Relaxed point defects in NdZnAsO (R-3m)

Each is one defect in a periodic cell, named by the atoms that it adds and removes. Nearby atoms may have rearranged, and its site needn't be the most stable one. Unless it was free, the lattice is the bulk crystal's, which may come from another functional.

Nd in place of one O atom (As14Nd15O13Zn14, charge +2, atomic moments summing to 2 μB), loosely relaxed in r2SCAN:
56
Lattice="-10.124 -3.5071 0 -8.0992 7.0141 0 -2.0248 -1.169 -10.5666" pbc="T T T"
O -4.061 -0.267 -9.911
O -13.977 3.638 -9.877
O -10.353 3.633 -9.911
O -10.184 -3.521 -9.672
O -16.19 0.002 -9.661
O -8.071 -0.039 -9.66
O -12.126 0.07 -9.659
Nd -12.143 -2.346 -9.106
Nd -8.091 -2.336 -9.103
Nd -6.09 1.137 -9.108
Nd -18.244 1.184 -9.125
Nd -14.146 1.173 -9.112
Nd -10.13 1.194 -9.108
Nd -12.163 4.691 -8.654
As -14.156 -1.23 -7.048
As -10.107 -1.193 -6.995
As -16.221 2.323 -7.048
As -8.13 2.347 -7.014
As -6.111 -1.129 -6.894
As -12.126 2.313 -6.933
As -10.072 5.874 -6.943
Zn -12.136 -0.033 -6.283
Zn -14.211 3.49 -6.268
Zn -6.048 3.475 -6.347
Zn -10.077 -3.48 -6.157
Zn -8.148 0.044 -6.161
Zn -4.036 -0.011 -6.129
Zn -10.093 3.531 -6.146
Zn -16.32 2.238 -4.455
Zn -10.122 5.856 -4.454
Zn -14.047 -1.237 -4.441
Zn -10.109 -1.187 -4.364
Zn -8.127 2.333 -4.383
Zn -12.168 2.471 -4.386
Zn -6.098 -1.137 -4.322
As -5.964 3.39 -3.774
As -12.113 0.137 -3.741
As -14.344 3.472 -3.73
As -8.123 0.023 -3.578
As -10.187 -3.54 -3.479
As -3.982 -0.037 -3.471
As -10.116 3.6 -3.485
Nd -12.151 -1.751 -1.603
Nd -12.666 4.393 -1.625
Nd -7.573 4.381 -1.631
Nd -8.23 -2.333 -1.459
Nd -6.012 1.065 -1.456
Nd -14.165 1.17 -1.477
Nd -10.059 1.287 -1.457
Nd -10.119 5.832 -1.242
O -6.239 -1.22 -0.858
O -10.085 -1 -0.85
O -12.176 2.234 -0.874
O -7.971 2.226 -0.86
O -16.066 2.347 -0.879
O -4.133 2.428 -0.872

Nd in place of one O atom (As14Nd15O13Zn14, charge +4, atomic moments summing to 0.6 μB), loosely relaxed in r2SCAN:
56
Lattice="-10.124 -3.5071 0 -8.0992 7.0141 0 -2.0248 -1.169 -10.5666" pbc="T T T"
O -4.132 -0.437 -9.994
O -10.4 3.675 -9.986
O -13.851 3.77 -9.975
O -10.181 -3.511 -9.689
O -16.194 -0.005 -9.661
O -8.099 -0.032 -9.677
O -12.121 0.079 -9.672
Nd -18.263 1.193 -9.161
Nd -12.119 -2.326 -9.102
Nd -8.11 -2.318 -9.12
Nd -6.116 1.135 -9.121
Nd -14.142 1.163 -9.122
Nd -10.139 1.215 -9.142
Nd -12.266 4.782 -8.398
As -14.166 -1.235 -7.061
As -16.226 2.338 -7.07
As -10.12 -1.177 -7.002
As -8.148 2.372 -7.03
As -12.136 2.306 -6.903
As -10.065 5.904 -6.899
As -6.181 -1.092 -6.801
Zn -16.18 -0.02 -6.429
Zn -12.149 -0.039 -6.286
Zn -10.065 -3.46 -6.179
Zn -14.236 3.479 -6.232
Zn -10.095 3.55 -6.159
Zn -4.049 0.01 -6.095
Zn -8.22 0.09 -6.14
Zn -13.999 -1.27 -4.463
Zn -16.297 2.249 -4.513
Zn -10.102 -1.208 -4.371
Zn -8.115 2.319 -4.421
Zn -12.159 2.444 -4.378
Zn -10.115 5.841 -4.383
Zn -6.114 -1.127 -4.272
As -5.913 3.366 -3.835
As -12.101 0.114 -3.72
As -14.337 3.46 -3.699
As -8.139 0.026 -3.559
As -10.102 3.591 -3.457
As -10.182 -3.557 -3.45
As -3.97 -0.052 -3.428
Nd -7.534 4.365 -1.863
Nd -12.145 -1.811 -1.656
Nd -12.621 4.416 -1.71
Nd -8.222 -2.332 -1.471
Nd -6.03 1.067 -1.469
Nd -14.149 1.16 -1.46
Nd -10.064 1.28 -1.47
O -6.196 -1.242 -0.873
O -16.101 2.309 -0.915
O -12.197 2.284 -0.876
O -7.969 2.292 -0.903
O -4.1 2.405 -0.882
O -10.137 -1.018 -0.845
Nd -9.955 5.695 -0.79

Nd in place of one O atom (As14Nd15O13Zn14, charge -2, atomic moments summing to 0.6 μB), loosely relaxed in r2SCAN:
56
Lattice="-10.124 -3.5071 0 -8.0992 7.0141 0 -2.0248 -1.169 -10.5666" pbc="T T T"
O -10.178 -3.461 -9.638
O -16.172 -0.005 -9.622
O -8.068 -0.034 -9.633
O -12.157 0.056 -9.64
O -4.052 0.137 -9.596
O -14.328 3.463 -9.592
O -10.02 3.455 -9.567
Nd -12.178 4.674 -9.274
Nd -12.157 -2.273 -9.078
Nd -8.144 -2.333 -9.064
Nd -18.183 1.165 -9.083
Nd -14.171 1.161 -9.066
Nd -10.114 1.159 -9.075
Nd -6.11 1.173 -9.067
As -10.159 5.829 -7.216
As -14.162 -1.156 -6.959
As -6.083 -1.191 -7.015
As -10.131 -1.146 -6.951
As -16.209 2.323 -6.965
As -12.168 2.348 -7.016
As -8.088 2.325 -6.955
Zn -10.148 -3.502 -6.295
Zn -4.074 -0.002 -6.296
Zn -10.131 3.501 -6.309
Zn -12.148 0.046 -6.185
Zn -8.075 -0.01 -6.163
Zn -14.179 3.516 -6.208
Zn -6.067 3.5 -6.171
Zn -10.137 5.838 -4.866
Zn -14.125 -1.18 -4.363
Zn -6.118 -1.189 -4.39
Zn -16.194 2.291 -4.37
Zn -12.176 2.355 -4.389
Zn -10.129 -1.131 -4.338
Zn -8.059 2.293 -4.345
As -10.099 -3.497 -3.706
As -4.071 -0.018 -3.711
As -10.103 3.462 -3.736
As -12.143 0.044 -3.582
As -8.095 -0.006 -3.562
As -14.209 3.497 -3.614
As -6.025 3.463 -3.611
Nd -10.082 5.788 -2.188
Nd -8.227 -2.312 -1.423
Nd -12.122 -2.081 -1.36
Nd -14.223 1.134 -1.43
Nd -5.983 1.145 -1.415
Nd -10.119 1.312 -1.449
Nd -12.435 4.544 -1.36
Nd -7.705 4.456 -1.298
O -6.228 -1.191 -0.839
O -10.104 -0.993 -0.844
O -8.05 2.144 -0.834
O -12.226 2.239 -0.838
O -4.03 2.383 -0.841
O -16.037 2.471 -0.835

Nd in place of one As atom (As13Nd15O14Zn14, charge +2), loosely relaxed in r2SCAN:
56
Lattice="-10.124 -3.5071 0 -8.0992 7.0141 0 -2.0248 -1.169 -10.5666" pbc="T T T"
O -10.112 -3.415 -9.771
O -14.206 3.552 -9.761
O -16.164 0.039 -9.721
O -3.997 0.024 -9.738
O -12.132 0.072 -9.71
O -8.087 0.075 -9.678
O -10.121 3.693 -9.574
Nd -12.242 4.719 -9.287
Nd -12.133 -2.261 -9.175
Nd -18.099 1.292 -9.206
Nd -8.092 -2.284 -9.149
Nd -14.181 1.204 -9.132
Nd -10.114 1.232 -9.127
Nd -6.042 1.208 -9.137
As -14.175 -1.266 -7.008
As -10.074 -1.187 -6.999
As -5.793 -1.178 -6.995
As -12.16 2.279 -6.994
As -16.234 2.36 -7.009
As -8.082 2.374 -6.976
Zn -10.636 -3.707 -6.664
Nd -10.242 4.253 -6.427
Zn -12.224 -0.122 -6.29
Zn -7.86 -0.107 -6.294
Zn -16.121 0.054 -6.185
Zn -14.232 3.528 -6.218
Zn -3.604 -0.013 -6.109
Zn -10.054 1.209 -5.579
Zn -16.274 2.444 -4.469
Zn -10.13 -1.228 -4.376
Zn -14.222 -1.106 -4.397
Zn -6.029 -1.071 -4.406
Zn -2.133 -0.825 -4.299
Zn -12.228 2.453 -4.343
Zn -8.041 2.527 -4.336
As -12.142 0.085 -3.68
As -8.131 0.132 -3.703
As -10.143 -3.462 -3.584
As -14.236 3.613 -3.629
As -6.052 3.647 -3.588
As -10.147 3.664 -3.643
As -4.16 0.166 -3.445
Nd -8.114 -2.243 -1.535
Nd -14.153 1.236 -1.511
Nd -2.013 1.246 -1.529
Nd -10.124 1.27 -1.49
Nd -6.068 1.279 -1.459
Nd -12.21 4.746 -1.544
Nd -8.073 4.786 -1.461
O -10.15 5.873 -0.956
O -10.113 -1.052 -0.939
O -6.103 -1.081 -0.912
O -16.173 2.407 -0.944
O -12.137 2.389 -0.922
O -4.03 2.424 -0.887
O -8.11 2.463 -0.88

Nd in place of one As atom (As13Nd15O14Zn14, charge +4), loosely relaxed in r2SCAN:
56
Lattice="-10.124 -3.5071 0 -8.0992 7.0141 0 -2.0248 -1.169 -10.5666" pbc="T T T"
O -16.176 0.03 -9.755
O -14.237 3.532 -9.757
O -10.162 -3.452 -9.718
O -3.999 0.019 -9.738
O -12.149 0.079 -9.719
O -8.108 0.066 -9.705
O -10.114 3.728 -9.534
Nd -18.088 1.236 -9.269
Nd -12.28 4.718 -9.288
Nd -12.153 -2.236 -9.178
Nd -14.195 1.201 -9.161
Nd -10.126 1.211 -9.152
Nd -6.05 1.185 -9.164
Nd -8.114 -2.286 -9.145
As -14.201 -1.233 -7.045
As -10.114 -1.158 -7.007
As -5.84 -1.199 -7.029
As -16.419 2.338 -6.976
As -8.087 2.272 -6.999
As -12.182 2.365 -6.988
Nd -10.072 4.174 -6.474
Zn -7.885 -0.166 -6.283
Zn -12.271 -0.068 -6.307
Zn -10.488 -3.489 -6.156
Zn -16.154 0.032 -6.162
Zn -3.668 -0.001 -6.18
Zn -14.328 3.531 -6.181
Zn -10.088 1.162 -5.581
Zn -14.176 -1.077 -4.444
Zn -6.035 -1.077 -4.445
Zn -16.214 2.402 -4.407
Zn -12.218 2.508 -4.373
Zn -8.003 2.49 -4.368
Zn -10.108 -1.169 -4.305
Zn -2.063 -0.856 -4.235
As -12.118 0.127 -3.697
As -8.096 0.131 -3.693
As -10.102 3.679 -3.698
As -10.09 -3.432 -3.566
As -4.106 0.153 -3.585
As -14.226 3.631 -3.624
As -6.03 3.616 -3.59
Nd -8.104 -2.227 -1.506
Nd -14.137 1.22 -1.55
Nd -10.119 1.277 -1.502
Nd -6.063 1.265 -1.482
Nd -2.008 1.256 -1.52
Nd -12.209 4.735 -1.541
Nd -8.077 4.775 -1.459
O -16.166 2.403 -0.959
O -10.158 5.861 -0.974
O -6.1 -1.085 -0.915
O -10.117 -1.041 -0.936
O -12.134 2.395 -0.94
O -4.022 2.388 -0.92
O -8.104 2.475 -0.893

Nd in place of one As atom (As13Nd15O14Zn14, charge +6), loosely relaxed in r2SCAN:
56
Lattice="-10.124 -3.5071 0 -8.0992 7.0141 0 -2.0248 -1.169 -10.5666" pbc="T T T"
O -14.194 3.466 -9.795
O -10.214 -3.576 -9.693
O -16.183 -0.05 -9.737
O -3.987 -0.071 -9.73
O -12.121 -0.018 -9.746
O -8.11 -0.044 -9.724
O -10.145 3.584 -9.704
Nd -12.145 -2.291 -9.307
Nd -12.24 4.615 -9.313
Nd -8.144 -2.388 -9.19
Nd -18.149 1.099 -9.194
Nd -14.157 1.131 -9.21
Nd -6.093 1.113 -9.168
Nd -10.097 1.176 -9.153
As -6.176 -1.277 -7.099
As -14.142 -1.184 -7.055
As -10.167 -1.176 -7.058
As -16.094 2.21 -7.082
As -8.063 2.347 -7.075
As -12.116 2.47 -7.115
Zn -8.129 0.025 -6.252
Zn -12.145 0.235 -6.3
Zn -14.138 3.449 -6.193
Zn -6.087 3.454 -6.166
Zn -10.077 3.094 -6.062
Zn -9.237 -3.157 -6.032
Zn -4.906 0.327 -6.036
Nd -12.141 -2.649 -5.508
Zn -8.059 2.269 -4.453
Zn -6.176 -1.395 -4.445
Zn -16.101 2.165 -4.425
Zn -12.197 2.332 -4.448
Zn -4.194 2.388 -4.172
Zn -9.978 -1.093 -4.142
As -10.045 -3.572 -3.679
As -12.153 -0.074 -3.743
As -4.133 -0.086 -3.694
As -7.989 -0.011 -3.635
As -14.196 3.387 -3.61
As -10.116 3.372 -3.649
As -6.159 3.46 -3.571
Zn -10.132 5.688 -3.486
Nd -8.093 -2.4 -1.494
Nd -14.164 1.106 -1.502
Nd -6.082 1.113 -1.464
Nd -10.076 1.178 -1.524
Nd -2.023 1.196 -1.494
Nd -12.272 4.552 -1.533
Nd -8.009 4.613 -1.454
O -10.16 5.804 -1.166
O -10.129 -1.174 -1.012
O -12.139 2.255 -0.962
O -6.12 -1.245 -0.931
O -16.152 2.28 -0.928
O -8.071 2.333 -0.902
O -4.019 2.265 -0.935

Nd in place of one As atom (As13Nd15O14Zn14, charge -2), loosely relaxed in r2SCAN:
56
Lattice="-10.124 -3.5071 0 -8.0992 7.0141 0 -2.0248 -1.169 -10.5666" pbc="T T T"
O -10.02 -3.344 -9.784
O -4.191 0.193 -9.776
O -8.074 0.049 -9.689
O -16.099 0.052 -9.724
O -12.15 0.051 -9.663
O -9.991 3.349 -9.691
O -14.265 3.532 -9.708
Nd -17.938 1.35 -9.193
Nd -12.166 -2.462 -9.082
Nd -8.104 -2.248 -9.107
Nd -10.114 1.108 -9.106
Nd -14.129 1.201 -9.082
Nd -6.111 1.265 -9.118
Nd -12.462 4.9 -9.134
Nd -10.157 4.641 -7.679
As -14.131 -1.211 -6.965
As -10.201 -1.206 -6.959
As -16.147 2.397 -6.971
As -6.153 -1.011 -6.945
As -12.099 2.497 -6.886
As -8.135 2.516 -6.902
Zn -10.498 -3.782 -6.534
Zn -3.694 -0.252 -6.506
Zn -16.12 0.038 -6.202
Zn -12.166 0.062 -6.233
Zn -8.222 0.079 -6.228
Zn -14.185 3.636 -6.228
Zn -10.103 3.139 -5.5
Zn -10.119 5.667 -4.734
Zn -10.135 -1.278 -4.411
Zn -5.992 -1.066 -4.398
Zn -4.052 2.245 -4.399
Zn -16.282 2.407 -4.41
Zn -12.198 2.318 -4.195
Zn -8.033 2.325 -4.173
As -10.209 -3.56 -3.575
As -12.143 -0.032 -3.602
As -8.11 -0.036 -3.618
As -3.944 -0.043 -3.591
As -14.199 3.568 -3.624
As -6.031 3.56 -3.599
As -10.091 3.473 -3.208
Nd -8.124 -2.296 -1.53
Nd -14.123 1.193 -1.53
Nd -6.038 1.186 -1.51
Nd -2.033 1.172 -1.53
Nd -12.181 4.722 -1.49
Nd -10.109 1.148 -1.41
Nd -8.081 4.756 -1.389
O -10.141 -1.198 -0.888
O -6.067 -1.099 -0.917
O -12.144 2.332 -0.859
O -8.056 2.262 -0.874
O -16.096 2.38 -0.939
O -4.106 2.421 -0.914
O -10.165 5.867 -0.867

Nd in place of one As atom (As13Nd15O14Zn14, charge -4), loosely relaxed in r2SCAN:
56
Lattice="-10.124 -3.5071 0 -8.0992 7.0141 0 -2.0248 -1.169 -10.5666" pbc="T T T"
O -10.433 3.241 -9.781
O -10.167 -2.834 -9.667
O -8.118 -0.132 -9.652
O -16.037 -0.031 -9.651
O -4.264 0.041 -9.743
O -12.275 0.079 -9.716
O -14.187 3.494 -9.67
Nd -12.457 -2.17 -9.196
Nd -8.282 3.979 -9.248
Nd -8.02 -2.32 -9.051
Nd -10.124 1.038 -9.149
Nd -14.207 1.228 -9.056
Nd -6.231 1.194 -9.107
Nd -12.103 4.744 -9.11
Nd -10.986 -4.098 -7.778
As -14.239 -1.205 -6.939
As -6 -1.2 -6.948
As -8.218 2.164 -6.863
As -16.299 2.287 -6.866
As -12.101 2.36 -6.945
As -10.252 -1.284 -6.845
Zn -10.119 3.977 -6.63
Zn -3.583 -0.248 -6.541
Zn -8.105 -0.166 -6.17
Zn -12.228 0.037 -6.18
Zn -6.164 3.418 -6.229
Zn -14.186 3.472 -6.192
Zn -9.88 -3.396 -5.496
Zn -9.956 5.867 -4.774
Zn -6.008 -1.137 -4.397
Zn -4.088 2.223 -4.4
Zn -12.086 2.396 -4.399
Zn -8.226 2.32 -4.348
Zn -10.159 -1.127 -4.199
Zn -16.125 2.318 -4.188
As -3.96 -0.058 -3.619
As -12.229 0.03 -3.584
As -14.136 3.541 -3.552
As -6.098 3.464 -3.599
As -10.125 3.61 -3.569
As -8.072 -0.015 -3.545
As -10.028 -3.484 -3.177
Nd -2.093 1.131 -1.492
Nd -10.227 1.214 -1.538
Nd -8.135 4.547 -1.496
Nd -12.144 4.692 -1.459
Nd -14.239 1.138 -1.414
Nd -6.071 1.213 -1.45
Nd -8.123 -2.263 -1.278
O -6 -1.17 -0.866
O -10.276 -1.053 -0.931
O -8.186 2.133 -0.931
O -4.057 2.297 -0.932
O -12.206 2.37 -0.88
O -10.163 5.845 -0.88
O -16.126 2.418 -0.833

Nd in place of one As atom (As13Nd15O14Zn14, charge +3, atomic moments summing to 0.5 μB), relaxed in r2SCAN:
56
Lattice="-10.124 -3.5071 0 -8.0992 7.0141 0 -2.0248 -1.169 -10.5666" pbc="T T T"
O -14.216 3.543 -9.758
O -10.129 -3.427 -9.745
O -16.181 0.041 -9.734
O -4.007 0.029 -9.747
O -12.146 0.073 -9.715
O -8.095 0.068 -9.699
O -10.123 3.672 -9.585
Nd -12.241 4.723 -9.292
Nd -12.143 -2.263 -9.175
Nd -8.097 -2.283 -9.151
Nd -14.192 1.204 -9.15
Nd -6.05 1.201 -9.156
Nd -18.122 1.271 -9.241
Nd -10.124 1.217 -9.149
As -14.188 -1.245 -7.029
As -10.099 -1.17 -7
As -5.805 -1.194 -7.012
As -16.363 2.345 -6.982
As -12.19 2.331 -6.994
As -8.089 2.306 -6.987
Nd -10.143 4.207 -6.487
Zn -10.577 -3.568 -6.305
Zn -12.255 -0.084 -6.296
Zn -7.869 -0.147 -6.286
Zn -16.142 0.038 -6.166
Zn -14.304 3.525 -6.198
Zn -3.638 0.008 -6.137
Zn -10.077 1.196 -5.572
Zn -14.191 -1.09 -4.416
Zn -6.029 -1.075 -4.423
Zn -16.239 2.424 -4.422
Zn -12.22 2.484 -4.358
Zn -10.118 -1.187 -4.331
Zn -2.07 -0.87 -4.282
Zn -8.023 2.505 -4.346
As -12.132 0.111 -3.686
As -8.107 0.131 -3.697
As -10.12 3.666 -3.672
As -10.108 -3.435 -3.563
As -14.226 3.624 -3.625
As -6.036 3.629 -3.589
As -4.11 0.152 -3.533
Nd -8.105 -2.229 -1.52
Nd -14.15 1.232 -1.526
Nd -10.123 1.27 -1.497
Nd -6.06 1.267 -1.48
Nd -2.009 1.255 -1.531
Nd -12.198 4.741 -1.545
Nd -8.077 4.774 -1.473
O -16.176 2.411 -0.955
O -10.15 5.876 -0.968
O -6.089 -1.081 -0.918
O -10.113 -1.048 -0.936
O -12.138 2.393 -0.931
O -4.028 2.408 -0.909
O -8.103 2.455 -0.897

Nd in place of one As atom (As13Nd15O14Zn14, charge +1, atomic moments summing to 0.6 μB), relaxed in r2SCAN:
56
Lattice="-10.124 -3.5071 0 -8.0992 7.0141 0 -2.0248 -1.169 -10.5666" pbc="T T T"
O -10.109 -3.419 -9.777
O -14.215 3.565 -9.759
O -16.164 0.049 -9.737
O -4 0.037 -9.739
O -12.139 0.083 -9.71
O -8.088 0.072 -9.679
O -10.128 3.667 -9.561
Nd -12.234 4.727 -9.258
Nd -12.134 -2.255 -9.182
Nd -18.116 1.277 -9.197
Nd -8.098 -2.28 -9.148
Nd -14.193 1.215 -9.136
Nd -10.117 1.224 -9.102
Nd -6.039 1.217 -9.135
As -14.149 -1.288 -7.005
As -10.072 -1.2 -6.986
As -5.778 -1.171 -6.984
As -12.265 2.295 -7.012
As -16.306 2.379 -6.997
As -8.003 2.362 -6.999
Zn -10.758 -3.738 -6.706
Nd -10.221 4.155 -6.428
Zn -12.219 -0.09 -6.307
Zn -7.844 -0.08 -6.301
Zn -16.087 0.058 -6.226
Zn -14.281 3.536 -6.234
Zn -3.544 -0.052 -6.14
Zn -10.055 1.212 -5.561
Zn -16.28 2.452 -4.463
Zn -10.12 -1.219 -4.366
Zn -14.216 -1.109 -4.4
Zn -6.013 -1.064 -4.401
Zn -8.056 2.533 -4.35
Zn -2.101 -0.873 -4.301
Zn -12.204 2.463 -4.342
As -12.147 0.086 -3.678
As -8.11 0.132 -3.698
As -14.232 3.614 -3.634
As -6.051 3.645 -3.608
As -10.138 3.69 -3.591
As -10.135 -3.452 -3.548
As -4.13 0.158 -3.448
Nd -8.112 -2.244 -1.54
Nd -14.152 1.239 -1.521
Nd -2.014 1.246 -1.527
Nd -10.122 1.277 -1.493
Nd -6.066 1.278 -1.464
Nd -12.201 4.761 -1.541
Nd -8.082 4.783 -1.462
O -6.103 -1.074 -0.913
O -10.108 -1.043 -0.94
O -16.178 2.402 -0.937
O -12.135 2.398 -0.924
O -4.039 2.432 -0.889
O -8.106 2.459 -0.868
O -10.142 5.887 -0.925

Nd in place of one As atom (As13Nd15O14Zn14, charge +5, atomic moments summing to 0.3 μB), loosely relaxed in r2SCAN:
56
Lattice="-10.124 -3.5071 0 -8.0992 7.0141 0 -2.0248 -1.169 -10.5666" pbc="T T T"
O -14.168 3.479 -9.769
O -10.192 -3.565 -9.716
O -4.018 -0.057 -9.733
O -16.18 -0.039 -9.722
O -12.121 -0.042 -9.738
O -8.113 -0.05 -9.724
O -10.142 3.551 -9.714
Nd -12.155 -2.335 -9.291
Nd -12.197 4.639 -9.254
Nd -8.139 -2.397 -9.201
Nd -18.174 1.121 -9.163
Nd -14.136 1.134 -9.193
Nd -6.101 1.129 -9.167
Nd -10.104 1.16 -9.155
As -6.258 -1.273 -7.091
As -16.067 2.177 -7.079
As -12.069 2.441 -7.091
As -8.123 2.378 -7.057
As -14.117 -1.203 -7.032
As -10.185 -1.185 -7.048
Zn -8.193 0.067 -6.236
Zn -12.134 0.196 -6.236
Zn -14.106 3.434 -6.232
Zn -6.085 3.412 -6.18
Zn -10.085 3.551 -6.182
Zn -4.892 0.278 -6.073
Zn -9.176 -3.152 -6.02
Nd -12.122 -2.852 -5.64
Zn -12.175 2.306 -4.464
Zn -8.095 2.27 -4.472
Zn -6.193 -1.389 -4.445
Zn -16.081 2.132 -4.407
Zn -10.038 -1.117 -4.172
Zn -4.129 2.372 -4.217
As -10.03 -3.577 -3.668
As -12.152 -0.055 -3.69
As -4.135 -0.084 -3.697
As -10.119 3.364 -3.681
As -8.018 -0.019 -3.64
As -14.176 3.389 -3.615
As -6.14 3.414 -3.584
Zn -10.129 5.689 -3.455
Nd -8.092 -2.397 -1.502
Nd -14.172 1.118 -1.485
Nd -6.085 1.118 -1.467
Nd -10.093 1.171 -1.519
Nd -2.044 1.194 -1.486
Nd -12.245 4.566 -1.507
Nd -8.019 4.61 -1.454
O -10.145 5.814 -1.133
O -10.135 -1.186 -1
O -6.106 -1.24 -0.939
O -16.168 2.287 -0.923
O -12.138 2.27 -0.947
O -8.085 2.322 -0.912
O -4.044 2.28 -0.931

Nd in place of one As atom (As13Nd15O14Zn14, charge -1, atomic moments summing to 0.5 μB), loosely relaxed in r2SCAN:
56
Lattice="-10.124 -3.5071 0 -8.0992 7.0141 0 -2.0248 -1.169 -10.5666" pbc="T T T"
O -10.057 -3.421 -9.758
O -4.182 0.159 -9.765
O -16.079 0.037 -9.741
O -12.135 0.028 -9.665
O -8.095 0.046 -9.688
O -9.908 3.412 -9.667
O -14.292 3.519 -9.71
Nd -17.917 1.275 -9.226
Nd -12.183 -2.407 -9.101
Nd -8.147 -2.263 -9.098
Nd -10.101 1.148 -9.106
Nd -14.112 1.189 -9.092
Nd -6.11 1.248 -9.123
Nd -12.516 4.879 -9.114
Nd -10.169 4.737 -7.624
As -14.146 -1.214 -6.972
As -10.207 -1.216 -6.962
As -6.2 -1.02 -6.956
As -16.136 2.376 -6.978
As -12.116 2.488 -6.938
As -8.117 2.514 -6.944
Zn -10.404 -3.779 -6.383
Zn -3.806 -0.23 -6.394
Zn -16.117 0.029 -6.185
Zn -12.17 0.051 -6.239
Zn -8.244 0.091 -6.227
Zn -14.199 3.64 -6.218
Zn -10.1 3.044 -5.594
Zn -10.115 5.724 -4.699
Zn -10.119 -1.261 -4.406
Zn -6.022 -1.071 -4.4
Zn -4.046 2.263 -4.405
Zn -16.256 2.393 -4.398
Zn -12.198 2.323 -4.221
Zn -8.022 2.337 -4.206
As -10.17 -3.542 -3.556
As -12.131 -0.018 -3.615
As -8.109 -0.006 -3.614
As -3.983 -0.026 -3.588
As -14.187 3.566 -3.629
As -6.029 3.554 -3.591
As -10.098 3.511 -3.309
Nd -8.106 -2.3 -1.524
Nd -14.107 1.177 -1.549
Nd -6.049 1.194 -1.499
Nd -2.032 1.17 -1.523
Nd -12.182 4.717 -1.493
Nd -10.102 1.154 -1.424
Nd -8.063 4.735 -1.385
O -16.085 2.373 -0.955
O -10.128 -1.19 -0.891
O -6.081 -1.106 -0.906
O -12.121 2.344 -0.875
O -8.078 2.308 -0.873
O -4.094 2.398 -0.918
O -10.153 5.852 -0.854

Nd in place of one As atom (As13Nd15O14Zn14, charge -3, atomic moments summing to 0.5 μB), loosely relaxed in r2SCAN:
56
Lattice="-10.124 -3.5071 0 -8.0992 7.0141 0 -2.0248 -1.169 -10.5666" pbc="T T T"
O -10.001 -3.353 -9.782
O -4.159 0.338 -9.788
O -12.158 0.041 -9.657
O -16.098 0.057 -9.721
O -8.146 0.066 -9.672
O -9.635 3.259 -9.712
O -14.295 3.423 -9.68
Nd -4.536 -1.89 -9.177
Nd -17.932 1.346 -9.214
Nd -12.134 -2.441 -9.103
Nd -8.066 -2.242 -9.111
Nd -10.123 1.088 -9.096
Nd -14.125 1.174 -9.075
Nd -6.163 1.26 -9.137
Nd -10.225 4.528 -7.768
As -14.146 -1.223 -6.95
As -16.152 2.386 -6.954
As -10.19 -1.235 -6.947
As -6.184 -0.976 -6.895
As -12.124 2.451 -6.875
As -8.145 2.515 -6.866
Zn -10.539 -3.865 -6.594
Zn -3.667 -0.259 -6.566
Zn -16.124 0.031 -6.171
Zn -12.165 0.03 -6.237
Zn -8.254 0.101 -6.215
Zn -14.193 3.649 -6.232
Zn -10.122 3.223 -5.506
Zn -10.154 5.693 -4.744
Zn -10.123 -1.303 -4.406
Zn -6.012 -1.06 -4.387
Zn -4.064 2.249 -4.401
Zn -16.267 2.406 -4.403
Zn -12.168 2.309 -4.199
Zn -8.049 2.344 -4.197
As -10.209 -3.578 -3.576
As -12.138 -0.037 -3.6
As -8.123 -0.013 -3.602
As -3.967 -0.035 -3.571
As -14.171 3.566 -3.629
As -6.041 3.555 -3.568
As -10.091 3.49 -3.199
Nd -8.104 -2.292 -1.534
Nd -14.112 1.201 -1.534
Nd -6.041 1.174 -1.485
Nd -2.042 1.188 -1.528
Nd -10.11 1.138 -1.403
Nd -12.161 4.738 -1.444
Nd -8.047 4.76 -1.349
O -16.056 2.41 -0.97
O -10.114 -1.206 -0.91
O -6.088 -1.12 -0.931
O -8.09 2.247 -0.872
O -12.133 2.315 -0.868
O -4.141 2.454 -0.925
O -10.112 5.843 -0.844

Nd in place of one As atom (As13Nd15O14Zn14, charge -5, atomic moments summing to 0.6 μB), loosely relaxed in r2SCAN:
56
Lattice="-10.124 -3.5071 0 -8.0992 7.0141 0 -2.0248 -1.169 -10.5666" pbc="T T T"
O -4.291 0.025 -9.75
O -10.435 3.225 -9.785
O -10.216 -2.714 -9.654
O -8.104 -0.128 -9.653
O -16.047 -0.042 -9.65
O -12.246 0.172 -9.721
O -14.202 3.493 -9.662
Nd -8.274 3.997 -9.253
Nd -12.567 -2.138 -9.222
Nd -10.122 1.027 -9.141
Nd -14.207 1.232 -9.058
Nd -6.227 1.184 -9.102
Nd -12.087 4.729 -9.108
Nd -8.035 -2.318 -9.043
Nd -19.036 2.875 -7.786
As -5.989 -1.188 -6.952
As -14.257 -1.2 -6.931
As -8.203 2.18 -6.856
As -12.059 2.349 -6.935
As -10.253 -1.31 -6.819
As -16.251 2.318 -6.838
Zn -3.542 -0.264 -6.606
Zn -10.109 3.973 -6.641
Zn -8.109 -0.167 -6.177
Zn -12.231 0.019 -6.191
Zn -14.141 3.475 -6.218
Zn -6.163 3.455 -6.225
Zn -9.871 -3.42 -5.483
Zn -9.96 5.857 -4.793
Zn -6.007 -1.141 -4.411
Zn -4.093 2.219 -4.398
Zn -12.084 2.394 -4.401
Zn -8.23 2.306 -4.343
Zn -10.159 -1.136 -4.2
Zn -16.118 2.32 -4.164
As -3.958 -0.068 -3.626
As -12.228 0.025 -3.588
As -14.126 3.545 -3.554
As -6.104 3.457 -3.591
As -10.124 3.61 -3.563
As -8.068 -0.029 -3.538
As -10.026 -3.493 -3.16
Nd -2.102 1.12 -1.493
Nd -10.23 1.222 -1.521
Nd -6.075 1.207 -1.452
Nd -8.142 4.547 -1.494
Nd -14.223 1.129 -1.416
Nd -12.164 4.69 -1.444
Nd -8.16 -2.271 -1.221
O -10.303 -1.051 -0.959
O -6.021 -1.178 -0.859
O -8.176 2.125 -0.942
O -4.069 2.287 -0.943
O -16.096 2.406 -0.853
O -12.211 2.374 -0.883
O -10.178 5.827 -0.881
